Relaxed crystal structures

Ir2B (Pnnm), relaxed in r2SCAN:
{"group": "Pnnm", "cell": {"a": 4.476, "b": 5.029, "c": 3.298}, "sites": [["Ir", "4g", 0.3982, 0.2436, 0], ["B", "2a", 0, 0, 0]]}

Pt2B (Pnnm), relaxed in r2SCAN:
{"group": "Pnnm", "cell": {"a": 4.461, "b": 5.23, "c": 3.366}, "sites": [["Pt", "4g", 0.3926, 0.2514, 0], ["B", "2a", 0, 0, 0]]}

W2B (Fddd), relaxed in r2SCAN:
{"group": "Fddd", "origin": 2, "cell": {"a": 4.585, "b": 8.113, "c": 15.828}, "sites": [["W", "16g", 0.125, 0.125, 0.0402], ["W", "16f", 0.125, 0.4613, 0.125], ["B", "16g", 0.125, 0.125, 0.4992]]}

Cr16H (P-4m2), no spin, relaxed in r2SCAN:
{"group": "P-4m2", "cell": {"a": 5.69, "c": 5.682}, "sites": [["Cr", "4j", 0.26, 0, 0.1346], ["Cr", "4j", 0.2516, 0, 0.6274], ["Cr", "4k", 0.2507, 0.5, 0.1265], ["Cr", "4k", 0.2509, 0.5, 0.6247], ["H", "1a", 0, 0, 0]]}

W2B (P3221), relaxed in r2SCAN:
{"group": "P3_221", "cell": {"a": 4.636, "c": 11.865}, "sites": [["W", "6c", 0.4931, -0.0043, 0.7797], ["W", "6c", 0.1634, 0.328, 0.6641], ["B", "3b", 0.0218, 0, "1/6"], ["B", "3b", 0.4775, 0, "1/6"]]}

Re2B (Fddd), relaxed in LDA:
{"group": "Fddd", "origin": 2, "cell": {"a": 4.485, "b": 7.824, "c": 15.368}, "sites": [["Re", "16g", 0.125, 0.125, 0.0417], ["Re", "16f", 0.125, 0.4562, 0.125], ["B", "16g", 0.125, 0.125, 0.5006]]}
